Relaxed structures from a DFT study of interstitial H in amorphous Ga-Zn oxide (Ga:Zn = 5:1)

They can include metastable forms and reference structures, such as a clean host or a free molecule. Learned potentials proposed many of the starting structures, and made any amorphous part.

A periodic cell (Ga60HO102Zn12, charge +1), relaxed in r2SCAN:
175
Lattice="12.8269 0 0 0 12.8269 0 0 0 12.8269" pbc="T T T"
O 5.36 6.06 0.134
O 8.097 5.124 0.234
Ga 1.542 4.06 0.325
O 2.46 8.68 0.287
Ga 5.065 12.756 0.259
Ga 8.434 9.065 0.424
Ga 6.311 4.569 0.623
O 10.256 8.838 0.729
O 6.683 2.76 0.761
Ga 3.848 9.816 0.797
O 0.032 10.31 0.844
Ga 1.258 11.733 0.787
O 11.238 1.013 0.951
O 12.527 4.851 1.005
O 12.742 7.634 1.154
Ga 5.751 7.6 1.335
Ga 11.02 10.489 1.267
O 3.764 0.695 1.381
Ga 0.196 1.767 1.42
O 2.213 5.542 1.363
Ga 3.567 2.477 1.498
O 6.371 12.476 1.523
Ga 1.195 9.001 1.608
O 9.258 11.155 1.644
O 7.451 8.272 1.817
O 2.456 10.773 1.796
O 1.805 2.911 1.99
Ga 8.696 4.81 1.951
Zn 7.072 1.366 2.085
Ga 0.636 6.236 2.086
O 0.869 0.152 2.161
O 4.561 3.848 2.349
O 4.948 9.505 2.278
Ga 11.365 4.358 2.379
O 10.113 5.909 2.38
Ga 10.405 1.606 2.49
O 6.953 4.989 2.505
O 9.66 3.362 2.554
Ga 3.573 5.481 2.553
O 4.755 6.83 2.682
O 12.08 2.677 2.794
Zn 5.687 11.254 2.864
O 1.601 7.759 3.038
O 8.775 0.826 3.115
O 11.669 10.648 3.104
Ga 8.836 11.799 3.284
Zn 2.826 12.786 3.411
Ga 12.634 12.159 3.519
O 12.437 5.536 3.563
Ga 7.735 8.885 3.565
Ga 5.961 3.933 3.654
O 11.319 0.555 3.842
O 6.793 2.328 3.776
Zn 4.601 8.425 3.825
O 7.364 10.736 3.813
Ga 10.647 6.857 3.869
O 9.471 8.403 3.94
Zn 1.847 3.343 3.965
O 4.342 11.794 4.126
O 2.995 1.796 4.31
O 2.88 5.091 4.256
O 11.917 8.142 4.276
Ga 10.802 9.68 4.493
O 6.438 8.179 4.632
Ga 0.835 7.714 4.708
O 1.17 12.133 4.722
Ga 8.334 1.908 4.802
O 9.663 11.177 4.822
Ga 11.887 1.949 4.961
O 0.314 3.297 5.15
O 5.518 4.775 5.285
O 3.662 7.713 5.302
O 10.124 2.549 5.351
O 10.562 5.702 5.385
Ga 12.395 4.966 5.582
Ga 3.931 5.877 5.56
O 1.382 9.122 5.817
O 8.265 0.344 5.864
Ga 4.834 11.838 5.857
Ga 3.474 1.741 6.05
O 0.699 6.39 6.02
Ga 8.155 11.186 6.016
O 7.599 2.931 6.262
O 11.289 9.821 6.34
O 12.044 0.718 6.419
O 4.99 0.781 6.4
Ga 6.961 7.985 6.366
Ga 0.836 12.666 6.449
Ga 3.137 9.017 6.519
O 8.344 9.203 6.479
O 7.681 6.25 6.576
Ga 6.854 4.536 6.665
O 6.427 11.232 6.652
Zn 10.223 0.103 6.83
Ga 9.506 5.951 6.883
O 3.984 10.555 6.884
Zn 6.798 1.214 6.982
Ga 0.138 9.691 7.031
O 2.226 0.802 7.097
Ga 10.129 3.072 7.136
O 3.213 3.069 7.342
O 11.782 4.061 7.256
O 4.04 5.942 7.412
Ga 9.883 9.325 7.47
O 5.666 8.457 7.584
O 9.314 11.347 7.605
O 10.257 7.419 7.691
O 0.87 11.244 7.653
Zn 1.239 7.067 7.811
O 9.165 4.446 7.869
H 11.212 7.381 7.889
O 2.814 8.175 8.128
O 9.901 1.569 8.164
Ga 4.144 4.318 8.241
Ga 5.716 10.333 8.158
O 6.029 4.231 8.32
O 12.679 8.503 8.404
Ga 2.366 1.774 8.71
Ga 4.473 7.532 8.709
O 7.024 0.871 8.823
Ga 12.667 4.113 8.88
O 1.022 5.532 8.877
O 7.207 10.08 9.307
O 4.788 11.532 9.312
O 10.039 9.504 9.352
Ga 8.787 10.942 9.382
Ga 8.703 1.094 9.477
O 0.959 2.777 9.523
Ga 1.212 11.476 9.486
Zn 5.397 0.474 9.742
O 1.52 0.403 9.765
O 3.936 1.792 9.762
Zn 9.497 4.09 9.855
Ga 11.8 9.287 9.859
O 3.507 4.425 9.977
Ga 6.501 4.983 9.975
O 5.414 6.478 9.995
O 12.289 11.075 9.992
O 11.367 4.283 10.146
O 8.221 5.491 10.236
O 4.822 8.91 10.176
Ga 2.041 5.489 10.393
O 2.191 10.251 10.417
O 9.041 12.363 10.46
Ga 3.995 10.525 10.602
O 8.64 2.485 10.707
O 2.849 7.058 10.881
O 11.48 1.074 10.955
Ga 0.523 1.524 10.953
Zn 6.737 9.195 10.982
Ga 4.236 3.056 11.062
O 6.01 3.69 11.24
O 12.497 8.408 11.272
Zn 1.641 8.565 11.358
Ga 11.827 12.129 11.436
Ga 4.588 7.196 11.551
O 5.784 0.909 11.676
O 0.852 4.979 11.655
Ga 8.771 6.272 11.801
Ga 7.228 2.104 11.94
O 7.984 7.902 11.866
Ga 11.745 4.715 11.968
O 10.631 6.313 11.995
O 0.681 12.569 12.122
Ga 10.325 1.831 12.283
O 7.731 10.482 12.291
O 4.269 11.198 12.359
O 10.593 11.296 12.402
Ga 8.816 11.941 12.537
O 0.637 2.448 12.56
O 3.351 3.313 12.643
O 10.502 3.566 12.669
Ga 11.49 7.772 12.69
O 5.169 8.574 12.682
O 8.664 0.95 12.788

A periodic cell (Ga60HO102Zn12, charge +1), relaxed in HSE06:
175
Lattice="12.8269 0 0 0 12.8269 0 0 0 12.8269" pbc="T T T"
O 5.377 6.059 0.114
O 8.123 5.142 0.222
Ga 1.524 4.058 0.334
O 2.455 8.687 0.281
Ga 5.067 12.754 0.253
Ga 8.436 9.069 0.421
Ga 6.346 4.563 0.538
O 6.716 2.759 0.746
O 10.258 8.844 0.715
Ga 3.85 9.806 0.798
Ga 1.26 11.73 0.817
O 0.026 10.315 0.869
O 11.258 1.015 0.986
O 12.507 4.847 1.002
O 12.748 7.635 1.139
O 3.763 0.709 1.338
Ga 5.758 7.576 1.319
Ga 11.015 10.488 1.272
O 2.193 5.528 1.382
Ga 0.21 1.77 1.453
Ga 3.556 2.478 1.485
O 6.354 12.495 1.535
Ga 1.2 9.002 1.605
O 9.26 11.153 1.637
O 7.445 8.277 1.805
O 2.447 10.747 1.799
Ga 8.691 4.816 1.943
O 1.802 2.905 2.002
Zn 7.063 1.377 2.098
Ga 0.623 6.243 2.083
O 0.871 0.147 2.189
O 4.944 9.511 2.278
O 4.536 3.827 2.373
Ga 11.365 4.368 2.392
O 10.1 5.904 2.406
Ga 10.409 1.616 2.51
O 9.671 3.37 2.519
O 6.944 4.981 2.461
Ga 3.57 5.467 2.55
O 4.747 6.821 2.658
O 12.077 2.688 2.807
Zn 5.673 11.257 2.864
O 1.576 7.764 3.038
O 8.779 0.828 3.117
O 11.653 10.663 3.113
Ga 8.824 11.799 3.269
Ga 12.619 12.163 3.535
Zn 2.791 12.784 3.486
Ga 5.964 3.946 3.63
O 12.429 5.55 3.559
Ga 7.732 8.887 3.552
O 6.812 2.354 3.775
Zn 4.621 8.407 3.812
O 7.36 10.732 3.792
O 11.325 0.573 3.858
Ga 10.637 6.861 3.88
O 9.465 8.406 3.936
Zn 1.857 3.352 3.982
O 4.333 11.801 4.135
O 2.889 5.096 4.259
O 11.903 8.148 4.278
O 2.964 1.787 4.357
Ga 10.789 9.684 4.488
O 6.455 8.168 4.627
Ga 0.816 7.719 4.706
O 1.143 12.131 4.749
Ga 8.33 1.913 4.812
O 9.644 11.175 4.808
Ga 11.882 1.966 4.975
O 0.301 3.315 5.145
O 5.534 4.789 5.265
O 3.68 7.716 5.3
O 10.116 2.559 5.358
O 10.565 5.713 5.398
Ga 3.947 5.883 5.549
Ga 12.389 4.975 5.591
O 1.382 9.111 5.826
O 8.261 0.347 5.858
Ga 4.831 11.827 5.86
O 0.689 6.396 6.015
Ga 8.158 11.188 6.013
Ga 3.463 1.729 6.084
O 7.581 2.933 6.267
O 11.288 9.825 6.33
O 12.038 0.736 6.427
O 4.976 0.765 6.402
Ga 6.971 7.984 6.361
Ga 3.139 9.005 6.518
O 8.347 9.204 6.476
Ga 0.821 12.682 6.471
O 7.682 6.247 6.579
O 6.427 11.217 6.633
Ga 6.846 4.539 6.66
Zn 10.211 0.119 6.834
Ga 9.504 5.952 6.893
O 3.99 10.54 6.88
Zn 6.785 1.212 6.974
Ga 0.135 9.698 7.023
O 2.209 0.807 7.13
Ga 10.138 3.076 7.145
O 11.792 4.049 7.26
O 3.228 3.052 7.374
O 4.051 5.935 7.395
Ga 9.887 9.326 7.457
O 5.681 8.456 7.584
O 9.315 11.348 7.59
O 10.254 7.423 7.691
O 0.853 11.249 7.657
Zn 1.235 7.062 7.81
O 9.177 4.447 7.868
H 11.205 7.392 7.892
O 2.827 8.155 8.12
O 9.889 1.576 8.168
Ga 4.142 4.328 8.244
Ga 5.727 10.334 8.15
O 6.025 4.239 8.322
O 12.671 8.505 8.388
Ga 2.369 1.777 8.741
Ga 4.488 7.533 8.7
O 7.016 0.817 8.799
Ga 12.67 4.11 8.885
O 1.022 5.53 8.884
O 10.052 9.518 9.332
O 7.219 10.078 9.291
O 4.801 11.515 9.316
Ga 8.792 10.945 9.36
Ga 8.677 1.09 9.464
O 0.95 2.767 9.536
Ga 1.225 11.476 9.486
O 1.527 0.398 9.788
Zn 5.395 0.47 9.752
O 3.933 1.795 9.804
Ga 11.805 9.287 9.846
Zn 9.49 4.079 9.87
O 3.492 4.43 9.971
Ga 6.499 4.987 9.975
O 5.401 6.472 9.985
O 12.312 11.063 10.003
O 11.364 4.311 10.13
O 8.216 5.495 10.234
O 4.833 8.898 10.185
Ga 2.032 5.493 10.402
O 2.21 10.249 10.398
O 9.041 12.359 10.441
Ga 4.008 10.515 10.606
O 8.556 2.495 10.651
O 2.842 7.051 10.896
O 11.505 1.05 10.975
Ga 0.536 1.517 10.973
Zn 6.759 9.194 10.964
Ga 4.224 3.087 11.07
O 5.987 3.734 11.273
O 12.493 8.414 11.261
Zn 1.643 8.573 11.354
Ga 11.866 12.108 11.449
Ga 4.585 7.201 11.542
O 5.823 0.883 11.676
O 0.845 4.965 11.657
Ga 8.785 6.285 11.784
Ga 7.256 2.07 11.946
O 7.997 7.909 11.859
Ga 11.738 4.718 11.956
O 10.638 6.321 11.992
O 0.705 12.555 12.143
Ga 10.381 1.8 12.314
O 7.746 10.484 12.282
O 4.279 11.187 12.361
O 10.611 11.307 12.407
Ga 8.837 11.935 12.5
O 0.639 2.434 12.582
O 3.334 3.33 12.646
O 10.491 3.548 12.599
Ga 11.495 7.78 12.682
O 5.156 8.561 12.69
O 8.707 0.942 12.751

A periodic cell (Ga60HO102Zn12, charge -1), relaxed in r2SCAN:
175
Lattice="12.8269 0 0 0 12.8269 0 0 0 12.8269" pbc="T T T"
O 2.506 8.61 0.217
Ga 1.536 4.054 0.304
Ga 5.089 12.647 0.295
Ga 8.465 9.194 0.547
O 10.305 8.794 0.648
O 7.029 2.925 0.659
O 7.862 5.58 0.661
Ga 3.926 9.673 0.81
O 0.005 10.282 0.795
Ga 1.265 11.701 0.816
O 11.25 1.075 0.936
O 12.497 4.804 0.991
Ga 6.029 7.212 1.119
O 12.815 7.593 1.081
O 3.762 0.681 1.31
Ga 11.017 10.418 1.304
Ga 0.203 1.775 1.427
O 2.221 5.503 1.36
Ga 3.576 2.458 1.489
Ga 1.243 8.985 1.552
O 6.372 12.507 1.598
O 7.446 8.262 1.821
O 2.404 10.643 1.769
O 9.199 10.737 1.81
Zn 7.149 1.425 1.965
O 1.802 2.874 1.992
Ga 0.654 6.218 2.09
O 0.878 0.145 2.18
Ga 8.555 4.812 2.221
O 4.579 3.774 2.394
Ga 11.334 4.375 2.395
O 10.093 5.884 2.42
O 4.901 9.614 2.356
Ga 10.412 1.598 2.489
O 9.658 3.338 2.502
Ga 3.641 5.422 2.494
O 4.876 6.741 2.492
O 12.082 2.688 2.825
Zn 5.621 11.313 2.931
O 8.794 0.762 3.03
O 1.589 7.751 3.013
O 11.71 10.646 3.122
Ga 8.754 11.744 3.261
O 7.261 5.07 3.404
O 12.474 5.513 3.544
Ga 12.631 12.175 3.543
Zn 2.765 0.073 3.561
Ga 7.684 8.892 3.557
O 6.761 2.225 3.724
Ga 5.957 3.869 3.685
Zn 4.669 8.296 3.699
O 11.32 0.569 3.857
Ga 10.552 6.849 3.912
O 7.295 10.736 3.879
Zn 1.822 3.403 3.953
O 9.412 8.399 4.007
O 2.85 5.135 4.182
O 11.864 8.122 4.234
O 4.3 11.926 4.172
O 2.994 1.892 4.39
Ga 10.771 9.684 4.486
Ga 8.318 1.905 4.734
Ga 0.789 7.719 4.669
O 6.421 8.192 4.658
O 9.645 11.181 4.798
O 1.165 12.21 4.756
Ga 11.875 2.014 4.946
O 0.319 3.34 5.176
O 3.67 7.684 5.219
O 10.096 2.554 5.332
O 5.332 4.614 5.35
O 10.527 5.633 5.362
Ga 12.355 4.998 5.595
Ga 3.847 5.847 5.568
O 1.361 9.172 5.72
O 8.226 0.36 5.787
Ga 4.838 11.866 5.886
O 0.698 6.409 5.995
Ga 8.183 11.174 6.043
Ga 3.532 1.84 6.117
O 7.657 2.962 6.23
O 11.265 9.806 6.331
O 5 0.802 6.45
O 12.041 0.793 6.408
O 7.724 6.227 6.399
Ga 6.996 7.969 6.368
Ga 3.126 9.015 6.403
Ga 6.84 4.57 6.496
Ga 0.835 12.779 6.479
O 8.365 9.208 6.584
O 6.433 11.237 6.666
Zn 10.227 0.164 6.759
O 3.973 10.544 6.836
Ga 9.534 5.954 6.946
Zn 6.832 1.219 6.951
Ga 0.147 9.771 6.964
O 2.219 0.922 7.115
Ga 9.981 3.126 7.12
O 11.697 4.056 7.237
O 3.955 5.964 7.41
Ga 9.993 8.932 7.423
O 3.397 3.085 7.494
O 5.658 8.451 7.567
O 0.828 11.332 7.635
O 9.26 11.532 7.573
O 10.447 7.238 7.721
Zn 1.109 7.127 7.816
O 9.117 4.487 8.025
O 2.765 8.225 8.031
O 9.874 1.595 8.119
Ga 5.717 10.312 8.146
Ga 4.32 4.423 8.331
O 6.193 4.483 8.258
O 0.031 8.692 8.419
Ga 4.377 7.566 8.641
O 6.988 0.906 8.808
Ga 2.367 1.829 8.759
O 0.961 5.547 8.843
Ga 12.583 4.145 8.851
H 7.866 6.951 8.854
O 10.062 9.472 9.246
Ga 8.803 10.857 9.206
O 7.183 10.075 9.331
O 4.767 11.505 9.289
Ga 8.699 1.031 9.393
Ga 6.977 5.81 9.382
O 0.921 2.827 9.521
Ga 1.152 11.484 9.482
O 1.406 0.428 9.728
Zn 5.385 0.45 9.747
Ga 11.804 9.272 9.799
O 3.845 1.663 9.91
O 5.3 6.458 9.862
Zn 9.424 4.042 10.03
O 3.473 4.391 9.982
O 12.256 11.066 10.068
O 11.327 4.273 10.161
O 4.795 8.903 10.222
Ga 2.001 5.47 10.34
O 2.176 10.292 10.41
O 9.039 12.27 10.352
Ga 3.98 10.531 10.611
O 8.704 2.323 10.718
O 2.821 7.058 10.763
Ga 0.464 1.553 10.927
O 7.95 5.155 10.879
O 11.454 1.036 10.979
Zn 6.74 9.228 11.04
Ga 4.177 3.044 11.066
O 5.979 3.341 11.171
O 12.512 8.364 11.194
Zn 1.647 8.567 11.295
Ga 4.561 7.204 11.458
Ga 11.849 12.109 11.532
O 0.841 4.998 11.649
O 5.939 0.606 11.681
Ga 7.224 1.936 11.892
O 8.031 7.974 11.927
Ga 11.731 4.68 11.98
O 10.641 6.293 12.026
Ga 8.808 6.347 12.059
Ga 8.778 11.942 12.23
O 0.702 12.579 12.169
Ga 10.271 1.834 12.261
O 7.673 10.516 12.323
O 4.292 11.098 12.392
O 0.585 2.47 12.543
Ga 6.593 4.514 12.501
O 10.547 11.377 12.521
O 10.348 3.604 12.563
Ga 11.553 7.76 12.639
O 3.306 3.307 12.653
O 5.374 5.9 12.668
O 5.24 8.434 12.732
O 8.67 0.854 12.794

A periodic cell (Ga60HO102Zn12, charge -1), relaxed in HSE06:
175
Lattice="12.8269 0 0 0 12.8269 0 0 0 12.8269" pbc="T T T"
O 2.469 8.648 0.224
Ga 1.531 4.058 0.318
Ga 5.096 12.671 0.258
O 7.985 5.369 0.514
Ga 8.465 9.167 0.532
O 10.303 8.794 0.634
O 6.927 2.838 0.734
Ga 3.877 9.723 0.8
O 12.825 10.293 0.84
Ga 1.254 11.707 0.847
O 11.262 1.048 0.951
O 12.52 4.811 0.991
O 12.799 7.597 1.087
O 3.787 0.719 1.241
Ga 5.891 7.364 1.194
Ga 11.002 10.412 1.308
Ga 0.207 1.766 1.437
O 2.211 5.507 1.379
Ga 3.579 2.475 1.466
Ga 1.22 8.986 1.563
O 6.346 12.465 1.58
O 7.431 8.248 1.814
O 2.405 10.658 1.784
O 9.194 10.721 1.808
Zn 7.096 1.362 2.026
O 1.816 2.872 1.997
Ga 0.643 6.225 2.089
O 0.873 0.141 2.209
Ga 8.586 4.79 2.166
O 4.894 9.566 2.32
O 4.569 3.789 2.392
Ga 11.344 4.359 2.371
O 10.103 5.865 2.404
Ga 10.401 1.585 2.482
O 9.666 3.322 2.524
Ga 3.614 5.422 2.522
O 4.803 6.773 2.547
O 12.086 2.682 2.815
Zn 5.608 11.271 2.912
O 8.786 0.74 3.038
O 1.566 7.765 3.021
O 11.682 10.652 3.136
O 7.213 5.092 3.238
Ga 8.745 11.722 3.257
O 12.46 5.522 3.534
Zn 2.733 0.036 3.645
Ga 7.69 8.874 3.556
Ga 12.607 12.172 3.555
O 6.762 2.239 3.742
Ga 5.969 3.883 3.666
Zn 4.648 8.327 3.748
O 7.286 10.713 3.847
O 11.31 0.578 3.857
Ga 10.577 6.831 3.888
Zn 1.835 3.383 3.962
O 9.415 8.374 3.989
O 2.847 5.122 4.208
O 11.861 8.123 4.232
O 4.295 11.886 4.173
O 2.978 1.863 4.427
Ga 10.755 9.667 4.488
Ga 8.313 1.902 4.75
Ga 0.781 7.734 4.68
O 6.421 8.201 4.664
O 9.62 11.154 4.794
O 1.125 12.202 4.786
Ga 11.864 2.022 4.931
O 0.305 3.343 5.155
O 3.648 7.693 5.246
O 10.09 2.556 5.34
O 5.356 4.652 5.316
O 10.551 5.633 5.349
Ga 12.369 5.003 5.585
Ga 3.86 5.856 5.566
O 1.352 9.172 5.749
O 8.234 0.356 5.796
Ga 4.843 11.842 5.883
O 0.691 6.418 5.994
Ga 3.527 1.815 6.145
Ga 8.193 11.166 6.058
O 7.598 2.946 6.206
O 7.73 6.216 6.33
O 11.255 9.788 6.329
O 4.99 0.771 6.447
O 12.027 0.815 6.403
Ga 7.001 7.96 6.373
Ga 3.111 9.012 6.439
Ga 6.843 4.567 6.489
Ga 0.812 12.797 6.504
O 8.368 9.198 6.582
O 6.437 11.217 6.652
Zn 10.206 0.19 6.768
O 3.969 10.539 6.842
Zn 6.821 1.222 6.949
Ga 9.528 5.957 6.897
Ga 0.129 9.783 6.973
O 2.203 0.925 7.145
Ga 10.065 3.123 7.123
O 11.75 4.048 7.245
O 3.963 5.963 7.404
Ga 9.988 8.922 7.432
O 3.421 3.067 7.507
O 5.647 8.457 7.551
O 9.274 11.528 7.569
O 10.408 7.226 7.728
O 0.795 11.346 7.651
Zn 1.095 7.122 7.823
O 9.13 4.472 7.934
O 9.883 1.613 8.139
O 2.767 8.206 8.055
Ga 5.728 10.308 8.145
O 6.189 4.507 8.239
Ga 4.323 4.428 8.322
O 0.016 8.692 8.416
Ga 4.391 7.574 8.649
H 7.715 7.071 8.681
O 7.003 0.923 8.805
Ga 2.392 1.827 8.788
Ga 12.616 4.137 8.868
O 0.978 5.547 8.864
O 10.074 9.485 9.243
Ga 8.82 10.871 9.202
Ga 6.977 5.867 9.323
O 7.206 10.08 9.31
O 4.793 11.506 9.29
Ga 8.7 1.059 9.412
O 0.939 2.808 9.531
Ga 1.157 11.489 9.494
O 1.45 0.421 9.768
Zn 5.408 0.451 9.752
Ga 11.807 9.276 9.805
O 3.882 1.691 9.927
Zn 9.442 4.054 9.935
O 5.3 6.465 9.881
O 3.487 4.401 9.976
O 12.27 11.062 10.086
O 11.343 4.242 10.156
O 4.815 8.911 10.202
O 9.04 12.282 10.346
Ga 2.018 5.472 10.358
O 2.193 10.286 10.385
Ga 3.992 10.53 10.598
O 8.712 2.354 10.729
O 8.089 5.252 10.651
O 2.826 7.051 10.811
Ga 0.486 1.545 10.946
O 11.482 1.024 10.991
Zn 6.78 9.218 11.007
Ga 4.207 3.078 11.072
O 12.506 8.375 11.203
O 6 3.429 11.26
Zn 1.645 8.576 11.295
Ga 4.571 7.204 11.467
O 0.846 4.973 11.644
Ga 11.864 12.102 11.55
O 5.976 0.637 11.669
Ga 7.249 1.973 11.918
O 8.021 7.947 11.932
Ga 11.736 4.68 11.967
Ga 8.804 6.311 11.97
O 10.651 6.284 12.012
Ga 8.788 11.945 12.221
O 0.711 12.559 12.186
Ga 10.303 1.821 12.267
O 7.706 10.502 12.303
O 4.28 11.122 12.371
O 10.552 11.379 12.526
O 0.628 2.443 12.563
O 10.441 3.563 12.623
Ga 11.545 7.746 12.636
O 3.323 3.357 12.65
Ga 6.46 4.473 12.732
O 5.181 8.478 12.709
O 8.694 0.861 12.777
O 5.387 5.964 12.773

A periodic cell (Ga60HO102Zn12, charge +1), relaxed in r2SCAN:
175
Lattice="12.8269 0 0 0 12.8269 0 0 0 12.8269" pbc="T T T"
O 5.376 6.098 0.116
O 8.114 5.138 0.201
Ga 5.029 12.79 0.23
Ga 1.552 4.051 0.304
O 2.434 8.821 0.307
Ga 8.44 9.001 0.421
Ga 6.33 4.607 0.583
O 6.705 2.796 0.746
O 10.263 8.825 0.767
Ga 3.859 9.896 0.805
Ga 1.277 11.768 0.793
O 11.205 1.026 0.947
O 0.063 10.337 0.949
O 12.534 4.84 0.981
O 12.736 7.598 1.119
O 2.226 5.561 1.327
Ga 5.711 7.628 1.344
Ga 11.019 10.491 1.304
O 3.77 0.736 1.383
Ga 0.166 1.785 1.394
Ga 3.55 2.504 1.509
O 6.352 12.476 1.459
Ga 1.136 8.952 1.593
O 9.282 11.19 1.649
O 7.453 8.208 1.805
O 2.608 11.018 1.79
Ga 8.712 4.817 1.914
Zn 7.07 1.354 2.005
O 1.784 2.937 1.977
O 0.805 0.178 2.145
Ga 0.649 6.217 2.061
O 4.55 3.872 2.326
O 10.139 5.923 2.324
O 4.944 9.464 2.272
Ga 11.366 4.363 2.365
Ga 10.416 1.624 2.506
O 6.971 5.009 2.476
O 9.655 3.374 2.563
Ga 3.547 5.479 2.559
O 4.748 6.811 2.698
O 12.089 2.697 2.782
Zn 5.695 11.243 2.804
O 1.606 7.785 3.007
O 8.762 0.804 3.056
O 11.619 10.686 3.151
Ga 8.808 11.772 3.298
Zn 2.868 12.7 3.288
O 12.485 5.525 3.525
Ga 7.719 8.875 3.533
Ga 12.603 12.201 3.521
Ga 5.954 3.956 3.593
O 6.737 2.327 3.714
O 7.345 10.695 3.692
Ga 10.608 6.884 3.828
Zn 4.628 8.408 3.85
O 11.307 0.607 3.905
Zn 1.723 3.297 3.982
O 9.448 8.405 3.964
O 4.382 11.769 4.098
O 2.817 5.057 4.239
O 11.906 8.154 4.239
O 2.911 1.768 4.287
Ga 10.774 9.686 4.538
Ga 8.236 1.789 4.667
Ga 0.849 7.805 4.678
O 6.461 8.19 4.658
O 1.161 12.106 4.69
O 9.62 11.169 4.847
Ga 11.771 1.976 5.089
O 5.455 4.745 5.231
O 9.973 2.481 5.347
O 0.182 3.338 5.251
O 10.529 5.65 5.259
O 3.625 7.703 5.285
Ga 12.419 5.104 5.493
Ga 3.844 5.863 5.547
O 8.018 0.325 5.75
O 1.39 9.209 5.786
Ga 4.89 11.787 5.819
Ga 3.467 1.734 6.004
O 0.792 6.47 5.954
Ga 8.273 11.246 6.163
O 7.539 2.929 6.269
O 4.954 0.74 6.356
Ga 7.035 7.999 6.376
O 11.246 9.753 6.393
Ga 0.915 12.661 6.401
O 12.142 0.77 6.513
O 7.656 6.202 6.522
Ga 3.132 9.017 6.511
Ga 6.719 4.575 6.621
O 8.433 9.188 6.624
O 6.48 11.184 6.658
Ga 9.494 5.87 6.811
O 4.022 10.533 6.859
Zn 6.719 1.066 7
Ga 9.284 2.8 7.021
Ga 0.131 9.721 7.017
O 2.272 0.783 7.092
Zn 10.61 0.019 7.265
O 3.207 3.07 7.309
O 11.959 4.742 7.387
O 4.087 5.916 7.382
Ga 10.018 8.809 7.49
O 5.716 8.442 7.576
O 0.827 11.291 7.64
H 11.602 5.611 7.687
O 10.422 7.081 7.722
O 9.313 11.583 7.7
Zn 1.204 7.103 7.809
O 9.232 4.379 7.855
O 2.856 8.156 8.111
O 9.806 1.55 8.226
Ga 5.752 10.305 8.161
O 6.011 4.207 8.304
Ga 4.114 4.304 8.253
O 0.024 8.608 8.45
Ga 2.366 1.766 8.686
Ga 4.513 7.517 8.662
O 6.974 0.95 8.858
O 1.188 5.599 8.94
Ga 12.796 4.227 8.997
O 10.088 9.408 9.283
O 7.234 10.081 9.322
Ga 8.868 10.838 9.342
O 4.805 11.522 9.285
O 0.947 2.758 9.474
Ga 1.186 11.48 9.476
Ga 8.651 0.974 9.55
Zn 5.351 0.465 9.742
O 3.926 1.808 9.731
O 1.514 0.406 9.758
Zn 9.563 4.03 9.801
Ga 11.84 9.272 9.836
Ga 6.519 4.975 9.942
O 3.554 4.426 10.008
O 5.438 6.478 9.966
O 12.251 11.095 9.968
O 11.417 4.267 10.171
O 8.255 5.425 10.197
O 4.848 8.913 10.156
O 2.194 10.267 10.388
Ga 2.148 5.544 10.476
O 9.034 12.253 10.491
Ga 3.999 10.521 10.571
O 8.679 2.434 10.723
Ga 0.502 1.515 10.933
O 11.458 1.061 10.95
O 2.89 7.114 10.98
Zn 6.754 9.241 11.006
Ga 4.271 3.02 11.073
O 6.035 3.706 11.231
O 12.507 8.459 11.302
Zn 1.652 8.608 11.359
Ga 11.811 12.119 11.444
Ga 4.659 7.249 11.523
O 0.881 4.964 11.633
O 5.708 1.002 11.664
Ga 8.791 6.253 11.738
O 8.021 7.891 11.817
Ga 7.221 2.131 11.924
Ga 11.746 4.708 11.987
O 10.644 6.311 11.967
O 0.671 12.547 12.109
Ga 10.278 1.832 12.269
O 7.725 10.446 12.35
O 4.291 11.224 12.308
O 10.611 11.255 12.418
O 0.631 2.442 12.533
O 3.356 3.307 12.634
Ga 8.821 11.902 12.576
O 10.492 3.562 12.679
Ga 11.47 7.774 12.671
O 5.18 8.62 12.678
O 8.624 0.921 12.781
